Relaxed surfaces of NiPo (P4/nmm)

Miller indices refer to the conventional cell with roughly a = 3.8 Å, c = 6.3 Å. A slab's termination, or an adsorbate's site, needn't be the most stable one. Unless it was free, the lattice is the bulk crystal's, which may come from another functional.

A (001) slab (4 Ni and 4 Po atoms), relaxed in r2SCAN+rVV10:
8
Lattice="3.7265 0 0 0 3.7265 0 0 0 24.3809" pbc="T T F"
Po 2.795 2.795 7.153
Ni 2.795 0.932 8.964
Ni 0.932 2.795 8.964
Po 0.932 0.932 10.79
Po 2.795 2.795 13.591
Ni 2.795 0.932 15.417
Ni 0.932 2.795 15.417
Po 0.932 0.932 17.228

A (102) slab (20 Ni and 20 Po atoms), relaxed in r2SCAN+rVV10:
40
Lattice="3.7265 0 0 0 19.7192 0 0 0 28.0193" pbc="T T F"
Po 0.932 18.178 7.297
Po 2.795 2.063 8.748
Ni 2.795 19.209 8.691
Po 0.932 15.258 9.479
Po 0.932 5.212 9.706
Ni 0.932 17.794 9.848
Ni 0.932 0.658 9.963
Po 2.795 8.882 10.947
Ni 2.795 16.329 10.934
Ni 2.795 6.315 11.042
Po 2.795 18.943 11.356
Po 0.932 12.265 11.842
Ni 0.932 14.876 12.064
Po 0.932 2.438 12.194
Ni 0.932 7.538 12.208
Ni 0.932 4.971 12.273
Ni 2.795 13.408 13.249
Po 2.795 15.981 13.522
Ni 2.795 3.554 13.627
Po 2.795 6.165 13.732
Po 0.932 9.364 14.319
Ni 0.932 11.975 14.424
Po 0.932 19.268 14.529
Ni 0.932 2.121 14.802
Ni 2.795 7.991 15.843
Ni 2.795 10.558 15.778
Po 2.795 13.091 15.857
Ni 2.795 0.653 15.987
Po 2.795 3.264 16.209
Po 0.932 16.306 16.695
Ni 0.932 9.214 17.009
Po 0.932 6.647 17.104
Ni 0.932 18.92 17.117
Ni 2.795 14.871 18.088
Ni 2.795 17.455 18.203
Po 2.795 10.317 18.345
Po 2.795 0.271 18.572
Po 0.932 13.467 19.304
Ni 0.932 16.039 19.36
Po 2.795 17.072 20.754

A (101) slab (16 Ni and 16 Po atoms), relaxed in r2SCAN+rVV10:
32
Lattice="3.7265 0 0 0 14.9067 0 0 0 25.5955" pbc="T T F"
Po 0.932 3.736 7.77
Po 0.932 11.19 7.77
Po 2.795 0.186 7.998
Po 2.795 7.639 7.998
Ni 2.795 5.186 8.771
Ni 2.795 12.639 8.771
Ni 0.932 6.752 9.621
Ni 0.932 14.206 9.621
Ni 0.932 4.231 10.302
Ni 0.932 11.685 10.302
Po 0.932 1.772 11.036
Po 0.932 9.225 11.036
Po 2.795 5.827 11.372
Po 2.795 13.281 11.372
Ni 2.795 3.303 11.998
Ni 2.795 10.756 11.998
Ni 0.932 2.288 13.598
Ni 0.932 9.741 13.598
Po 0.932 7.217 14.223
Po 0.932 14.67 14.223
Po 2.795 3.819 14.56
Po 2.795 11.273 14.56
Ni 2.795 1.36 15.294
Ni 2.795 8.813 15.294
Ni 2.795 6.292 15.975
Ni 2.795 13.746 15.975
Ni 0.932 0.405 16.825
Ni 0.932 7.859 16.825
Po 0.932 5.405 17.598
Po 0.932 12.859 17.598
Po 2.795 1.855 17.825
Po 2.795 9.308 17.825
